Relaxed surfaces of AgAu2In3O6 (C2/m)

Miller indices refer to the conventional cell with roughly a = 17.1 Å, b = 3.3 Å, c = 6.5 Å, beta = 106.9°. A slab's termination, or an adsorbate's site, needn't be the most stable one. Unless it was free, the lattice is the bulk crystal's, which may come from another functional.

A (100) slab (2 Ag, 4 Au, 6 In and 12 O atoms), relaxed in r2SCAN+rVV10:
24
Lattice="3.2883 0 0 0 6.5136 0 0 0 29.1639" pbc="T T F"
O 0 2.953 7.23
In 1.644 1.819 7.841
Au 0 4.894 7.843
O 0 0.387 8.266
O 1.644 2.049 9.942
In 0 0.77 10.477
Ag 1.644 4.034 10.616
O 1.644 6.063 11.137
O 0 1.326 12.635
In 1.644 0.043 13.227
Au 0 3.282 13.197
O 0 5.232 13.801
O 1.644 0.424 15.363
In 0 5.614 15.937
Au 1.644 2.374 15.967
O 1.644 4.33 16.529
O 0 6.107 18.026
Ag 0 1.623 18.548
In 1.644 4.887 18.687
O 0 3.608 19.222
O 1.644 5.27 20.898
Au 1.644 0.763 21.321
In 0 3.838 21.323
O 1.644 2.703 21.933

A (31-1) slab (4 Ag, 8 Au, 12 In and 24 O atoms), relaxed in r2SCAN+rVV10:
48
Lattice="7.2965 0 0 2.8804 8.8 0 0 0 23.7969" pbc="T T F"
O 2.613 5.002 7.229
O 8.368 7.893 7.206
O 4.189 2.072 7.292
Au 4.334 5.885 7.849
In 8.143 5.949 7.843
In 3.813 0.086 7.882
Au 5.926 2.91 7.896
In 2.438 3.039 7.896
Ag 7.266 -0.001 7.976
O 1.867 0.975 8.311
O 7.691 3.845 8.349
O 6.117 6.747 8.339
O 4.006 0.166 10.009
O 2.641 3.163 10.031
O 8.382 6.088 9.984
In 2.137 1.087 10.516
In 8.007 4.027 10.531
In 6.438 6.935 10.496
Ag 5.801 1.093 10.609
Au 4.388 4.005 10.634
Au 2.817 6.989 10.561
O 7.611 2.026 11.134
O 4.57 7.835 11.125
O 6.13 4.908 11.162
O 6.898 7.191 12.635
O 2.537 1.273 12.663
O 8.458 4.263 12.672
Ag 4.346 2.205 13.188
Au 2.914 5.109 13.236
Au 8.64 8.093 13.163
In 8.01 2.211 13.281
In 6.59 5.163 13.301
In 5.021 8.072 13.266
O 0.21 0.135 13.766
O 6.141 3.132 13.788
O 4.645 6.011 13.813
O 5.337 8.254 15.448
O 0.984 2.323 15.486
O 6.911 5.351 15.458
Ag 2.881 3.299 15.821
In 0.413 0.259 15.901
Au 4.221 0.389 15.901
In 6.334 3.212 15.915
Au 8.694 6.213 15.948
In 4.885 6.149 15.954
O 5.958 1.227 16.505
O 4.66 4.205 16.591
O 3.118 7.097 16.567

A (91-1) slab (7 Ag, 14 Au, 21 In and 42 O atoms), relaxed in r2SCAN+rVV10:
84
Lattice="7.2965 0 0 -1.5654 14.596 0 0 0 27.5223" pbc="T T F"
O 1.146 6.42 7.262
O 4.809 8.289 7.257
Au 2.985 7.333 7.385
In -0.663 7.364 7.443
O 2.501 3.788 8.755
O 3.223 10.782 8.822
In 0.864 4.997 8.889
O 6.204 5.901 8.891
In 4.941 9.637 8.93
O -0.327 8.795 8.972
Au 1.485 9.753 8.982
Ag 4.303 4.897 9.101
In 2.299 2.537 10.4
O 0.299 3.495 10.428
O 4.081 1.485 10.478
Au 5.797 2.529 10.497
O 5.45 11.109 10.459
In 3.454 12.039 10.499
O 1.683 13.105 10.507
O 1.081 6.252 10.596
In -0.764 7.308 10.605
O 4.686 8.36 10.586
Au -0.042 12.073 10.571
Ag 2.889 7.297 10.729
In 3.695 0 11.941
O 1.756 1.097 11.961
O 4.048 13.498 12.013
Au -1.526 14.584 12.025
O 2.563 3.859 12.103
In 0.62 4.828 12.136
Au 4.3 4.916 12.163
O 6.058 5.928 12.213
O -0.383 8.639 12.243
In 5.088 9.758 12.223
O 3.203 10.762 12.177
Ag 1.421 9.686 12.29
O 1.712 13.263 13.643
O 4.092 1.361 13.659
In 2.199 2.408 13.658
Au 5.836 2.41 13.727
O 0.291 3.478 13.767
O 1.107 6.251 13.755
Au 2.859 7.318 13.795
Ag -0.083 12.162 13.761
In 3.565 12.162 13.761
In 6.496 7.32 13.864
O 4.603 8.367 13.863
O 5.418 11.061 13.879
Ag 7.274 0.042 15.233
O 1.781 1.089 15.28
O 2.637 3.8 15.309
O 3.927 13.562 15.345
In 2.042 14.566 15.299
Au 4.395 4.812 15.36
In 0.778 4.9 15.386
O 6.132 5.869 15.419
Au 1.359 9.74 15.498
O 3.082 10.826 15.509
O -0.358 8.631 15.561
In 5 9.728 15.582
Ag 5.806 2.431 16.793
O 4.009 1.368 16.936
In 2.162 2.42 16.918
O 0.318 3.476 16.926
Au 2.898 7.199 17.025
O 4.614 8.243 17.044
O 5.447 11.219 17.016
Au -0.125 12.251 16.952
In 3.676 12.285 17.023
O 1.1 6.233 17.094
In 6.396 7.191 17.123
O 1.68 13.215 17.064
Ag 4.392 4.831 18.421
Au 5.645 14.571 18.54
In 3.754 0.091 18.592
O 1.726 0.933 18.55
O 2.491 3.827 18.631
In 0.534 4.731 18.634
O 3.906 13.542 18.701
O 6.194 5.94 18.768
In 2.061 2.364 20.079
Au 5.71 2.395 20.137
O 3.886 1.439 20.266
O 0.253 3.308 20.26
